Relaxed structures: R-3m NiCl2(0001) on P63/mmc MoTe2(0001)

1 cell of NiCl2(0001) on 1 of MoTe2(0001), with [11-20] along [11-20]; the film is strained by +2.9% and +2.9% in the plane and −3.2% along its normal. The learned potential PET-MAD placed the film on the substrate, for up to three pairs of terminations. DFT then relaxed up to 6 Å on each side of the interface, with the rest of the substrate held and the rest of the film rigid, and the same atoms of each slab alone.

The interface (8 Cl, 4 Mo, 4 Ni and 8 Te atoms), relaxed in r2SCAN+rVV10:
24
Lattice="3.5458 0 0 -1.7729 3.0708 0 0 0 60.48" pbc="T T F"
Te 1.768 1.024 6.59
Mo -0.007 2.048 8.379
Te 1.767 1.024 10.173
Te 0 2.047 13.651
Mo 1.773 1.024 15.447
Te 0 2.047 17.242
Te 1.773 1.024 20.771
Mo 0 2.047 22.566
Te 1.773 1.024 24.361
Te 0.016 2.043 27.826
Mo 1.79 1.019 29.618
Te 0.017 2.043 31.41
Cl 1.813 1.011 34.774
Ni 0.04 2.034 36.06
Cl -1.732 3.058 37.337
Cl 0.043 2.027 40.319
Ni -1.73 3.051 41.595
Cl 1.816 1.004 42.872
Cl -1.73 3.051 45.835
Ni 1.816 1.004 47.112
Cl 0.043 2.027 48.389
Cl 1.816 1.004 51.352
Ni 0.043 2.027 52.629
Cl -1.73 3.051 53.905

The strained slab of R-3m NiCl2(0001) alone (8 Cl and 4 Ni atoms), relaxed in r2SCAN+rVV10:
12
Lattice="3.5458 0 0 -1.7729 3.0708 0 0 0 33.6" pbc="T T F"
Cl 1.813 1.005 7.084
Ni 0.04 2.028 8.377
Cl -1.733 3.052 9.665
Cl 0.04 2.028 12.765
Ni -1.733 3.052 14.042
Cl 1.813 1.005 15.319
Cl -1.733 3.052 18.282
Ni 1.813 1.005 19.558
Cl 0.04 2.028 20.835
Cl 1.813 1.005 23.798
Ni 0.04 2.028 25.075
Cl -1.733 3.052 26.352
